Relaxed structures from a DFT study of these cases:
- an N dangling bond (backed by three Ga) with added H near the interface of Si3N4 on the polar faces of Al0.25Ga0.75N
- an N dangling bond (backed by three Ga) near the interface of Si3N4 on the polar faces of Al0.25Ga0.75N

They can include metastable forms and reference structures, such as a clean host or a free molecule. Learned potentials proposed many of the starting structures, and made any amorphous part.

A periodic cell (Al20Ga55H21N146Si50, charge +2), relaxed in r2SCAN:
292
Lattice="11.4786 0 0 -0.4415 11.4701 0 -0.3003 -0.2072 23.7841" pbc="T T T"
H 7.26 10.317 0.014
N 10.193 1.204 0.465
N 0.037 6.636 0.534
N 9.169 4.411 0.674
N 6.984 1.984 0.781
N 3.827 2.72 0.829
N 0.743 3.527 0.834
N 6.083 5.03 0.759
N 2.122 8.904 0.828
N 10.558 9.686 0.808
N 4.297 11.086 0.772
N 8.297 7.373 0.911
N 5.238 8.048 0.898
N 1.633 0.427 0.959
N 3.089 5.808 0.965
N 7.461 10.426 0.997
Ga 8.738 2.503 1.243
Ga 10.129 7.865 1.329
Al 9.242 10.97 1.307
Ga 6.534 0.278 1.425
Ga 3.369 0.901 1.444
Al 0.386 1.693 1.356
Ga 5.684 3.196 1.4
Ga 10.942 4.878 1.4
Ga 7.832 5.577 1.444
Al 4.773 6.279 1.447
Ga 1.771 7.066 1.378
Al 0.83 10.181 1.408
Ga 2.565 4.084 1.46
Ga 6.982 8.636 1.54
Ga 3.898 9.335 1.492
N 8.786 2.517 3.244
N 9.223 10.941 3.222
N 0.355 1.757 3.264
N 10.96 4.849 3.307
N 10.099 7.846 3.284
N 0.858 10.084 3.312
N 6.523 0.211 3.366
N 3.484 0.959 3.381
N 5.658 3.323 3.351
N 2.572 4.064 3.399
N 7.819 5.55 3.362
N 4.815 6.331 3.361
N 1.733 7.115 3.362
N 6.943 8.616 3.444
N 3.893 9.325 3.413
Ga 1.679 0.449 3.927
Ga 10.091 1.242 3.939
Ga 6.994 2.016 3.933
Ga 9.196 4.29 3.949
Al 3.038 5.834 3.933
Ga 10.541 9.653 3.925
Ga 3.901 2.758 3.988
Ga 0.797 3.522 3.966
Al 6.084 5.06 3.971
Ga -0.04 6.612 3.989
Ga 8.328 7.346 3.973
Al 5.212 8.084 4.01
Al 2.135 8.863 3.993
Ga 7.452 10.436 3.966
Ga 4.341 11.146 4.033
N 2.994 5.847 5.85
N 1.69 0.463 5.892
N 10.094 1.231 5.888
N 6.984 1.961 5.899
N 3.891 2.755 5.927
N 0.773 3.546 5.917
N 9.249 4.302 5.896
N 6.101 5.046 5.855
N -0.033 6.562 5.937
N 8.333 7.362 5.907
N 5.187 8.131 5.888
N 2.16 8.855 5.893
N 10.534 9.655 5.875
N 7.419 10.458 5.915
N 4.365 11.133 5.981
Al 6.545 0.215 6.527
Ga 8.759 2.502 6.509
Ga 5.667 3.263 6.531
Ga 2.565 4.054 6.523
Al 10.979 4.805 6.518
Ga 7.871 5.561 6.492
Ga 4.771 6.323 6.516
Al 1.717 7.099 6.491
Ga 10.11 7.877 6.526
Ga 6.974 8.646 6.498
Al 3.89 9.368 6.52
Ga 0.828 10.148 6.547
Ga 9.209 10.919 6.536
Ga 3.45 0.966 6.561
Ga 0.381 1.74 6.557
N 6.534 0.217 8.432
N 10.99 4.793 8.416
N 7.825 5.556 8.429
N 1.724 7.098 8.382
N 6.943 8.627 8.443
N 3.92 9.331 8.411
N 3.421 1.005 8.526
N 0.417 1.703 8.529
N 8.757 2.504 8.452
N 5.628 3.285 8.492
N 2.609 4.009 8.486
N 4.824 6.317 8.477
N 10.104 7.913 8.469
N 0.845 10.195 8.522
N 9.212 10.918 8.488
Ga 9.197 4.313 9.021
Al 6.106 5.035 9.042
Ga -0.042 6.605 9.02
Ga 8.313 7.362 9.005
Al 5.221 8.093 9.022
Ga 10.086 1.238 9.105
Ga 6.98 1.998 9.083
Al 3.897 2.758 9.097
Ga 0.838 3.519 9.126
Ga 3.019 5.817 9.083
Ga 2.151 8.86 9.105
Ga 7.428 10.409 9.071
Ga 4.308 11.136 9.056
Al 1.717 0.457 9.167
Ga 10.557 9.694 9.178
N 9.192 4.314 10.949
N 6.128 5.004 10.942
N -0.02 6.644 10.947
N 8.341 7.384 10.919
N 5.21 8.088 10.914
N 3.902 2.767 11.008
N 2.966 5.841 11.044
N 7.433 10.41 11.036
N 4.261 11.05 11.002
N 1.692 0.46 11.104
N 10.07 1.299 11.053
N 7.038 1.979 11.061
N 0.818 3.5 11.135
N 2.177 8.806 11.079
N 10.557 9.756 11.204
Ga 10.962 4.87 11.515
Ga 4.787 6.276 11.541
Ga 6.468 0.162 11.57
Al 8.785 2.58 11.572
Ga 5.676 3.232 11.611
Ga 7.862 5.623 11.565
Ga 10.095 7.904 11.588
Ga 6.983 8.6 11.551
Al 3.925 9.269 11.594
Ga 3.484 0.967 11.701
Al 0.35 1.712 11.655
Al 1.665 7.072 11.664
Ga 9.131 11.027 11.74
Ga 2.603 4.057 11.758
Ga 0.938 10.119 11.848
H 0.228 1.532 13.238
H 3.794 1.147 13.294
N 6.097 -0.012 13.406
N 8.928 2.95 13.383
N 10.779 5.205 13.447
N 6.971 8.291 13.448
N 8.062 5.78 13.493
N 5.007 6.109 13.454
N 9.984 7.811 13.489
N 1.395 7.137 13.55
N 4.05 8.69 13.555
N 5.579 3.143 13.732
N 2.969 4.28 13.676
N 9.021 -0.003 13.796
N 1.56 9.819 13.813
H 6.558 3.378 13.937
H -0.034 4.533 13.86
Si 9.136 4.567 13.93
H 4.254 9.627 13.942
Si 8.384 7.425 14.004
Si 5.483 7.632 14.04
Si -0.223 6.836 14.113
Si 4.592 4.651 14.222
H 0.44 2.667 14.289
Si 2.379 8.343 14.307
H 9.322 10.972 14.343
Si 5.595 1.33 14.406
Si 6.959 11.175 14.472
Si 8.831 1.718 14.553
N 0.539 3.405 15.004
N 7.247 1.377 15.125
Si 2.144 3.932 15.139
Si 0.881 10.598 15.103
N 1.517 0.804 15.365
N 10.658 10.651 15.529
N 9.188 4.332 15.602
N 3.332 2.77 15.72
N 8.459 7.863 15.712
N 4.648 0.483 15.753
N 10.083 1.844 15.764
N 5.683 7.656 15.753
N 6.577 10.178 15.783
N -0.387 6.799 15.868
Si 10.598 3.465 16.027
N 4.721 4.839 15.951
N 2.805 8.046 16.006
Si -0.117 0.811 16.127
Si 3.015 1.178 16.119
H 9.027 5.129 16.203
N 1.949 5.277 16.257
Si 7.029 8.591 16.294
Si 9.799 7.591 16.748
Si 4.37 7.933 16.749
N 1.272 10.022 16.744
Si 4.546 3.355 16.841
Si 5.267 10.88 16.765
H 6.421 2.065 16.92
Si 0.484 5.762 17.009
Si 3.449 5.408 17.059
Si -0.378 10.204 17.149
N 4.227 9.591 17.364
N 11.068 4.216 17.468
Si 2.493 9.17 17.454
N 5.682 2.351 17.571
H 6.808 6.048 17.689
N 2.583 1.36 17.771
N 10.292 8.921 17.794
N -0.146 0.324 17.858
N 9.397 6.443 17.947
N 6.841 0.124 18.026
N 3.49 4.007 18.047
N 4.057 6.712 17.956
N 7.071 8.772 18.007
H 1.938 0.662 18.121
N 0.6 6.752 18.447
H 8.74 2.143 18.504
Si 7.925 5.994 18.645
Si 7.364 10.365 18.734
Si 2.666 2.731 18.791
Si 10.057 3.888 18.907
Si 5.902 1.273 19.013
N 9.639 2.21 18.976
N 8.356 4.433 19.197
Si 10.563 6.519 19.232
N 2.105 8.851 19.186
Si 10.356 0.691 19.275
N 8.971 10.679 19.354
Si 10.101 9.307 19.493
Si 6.5 8.134 19.573
Si 4.276 6.286 19.681
N 4.974 -0.069 19.809
N 1.304 3.031 19.827
Si 1.604 7.272 19.795
N 10.937 4.981 19.93
N 3.827 2.295 19.953
N 5.423 4.907 20.006
N 2.565 5.864 20.126
N 7.501 6.87 20.1
N 4.892 7.929 20.127
N 6.399 2.483 20.217
N 9.89 7.78 20.176
N 6.637 9.76 20.174
N 2.136 0.325 20.349
Si 7.115 4.047 20.295
N -0.034 9.89 20.449
Si 1.712 10.069 20.43
Si 1.133 4.658 20.474
Si 3.769 0.74 20.645
Si 4.891 3.376 20.605
Si 4.778 9.737 20.662
Si 1.118 1.595 20.908
N 10.981 0.936 20.994
H -0.398 10.699 20.973
Si 8.688 7.377 21.335
N 0.691 7.37 21.404
H 0.163 8.242 21.375
N 3.128 9.883 21.526
Si 7.255 10.103 21.774
N 8.358 0.292 22.008
N 7.342 4.324 22.03
N 0.777 4.832 22.185
N 9.545 6.029 22.209
N 8.2 8.754 22.177
H 7.555 0.835 22.349
N 4.066 0.947 22.322
N 4.497 3.652 22.257
N 5.523 10.153 22.26
Si 9.799 1.26 22.374
N 1.658 2.29 22.397
N 10.104 3.041 22.369
H 5.46 6.142 22.382
Si -0.168 6.244 22.505
Si 8.952 4.405 22.688
Si 5.759 4.755 22.794
Si 4.043 10.833 22.811
Si 3.418 2.415 22.896
Si 0.361 3.351 22.896
H 1.898 8.674 23.591
H 10.202 9.453 23.568
H 7.935 7.325 23.686
H 4.971 7.904 23.661
